Relaxed point defects in YCaNi4 (F-43m)

Each is one defect in a periodic cell, named by the atoms that it adds and removes. Nearby atoms may have rearranged, and its site needn't be the most stable one. Unless it was free, the lattice is the bulk crystal's, which may come from another functional.

One interstitial H atom (Ca2HNi8Y2), relaxed in r2SCAN with the lattice free:
13
Lattice="-3.5876 0 3.5876 3.5876 0 3.5876 0 7.1752 0" pbc="T T T"
Ni -0.92 0.975 2.626
Ni 0.96 6.226 2.626
H 0.02 0.013 3.567
Y 0.02 3.601 3.567
Ni 0.96 0.975 4.507
Ni 2.717 2.72 4.457
Ni -2.677 4.481 4.457
Ni -0.92 6.226 4.507
Ca -1.774 1.809 5.36
Ca 1.814 5.392 5.36
Ni 0.91 2.72 6.264
Ni -0.87 4.481 6.264
Y 0.02 0.013 7.154
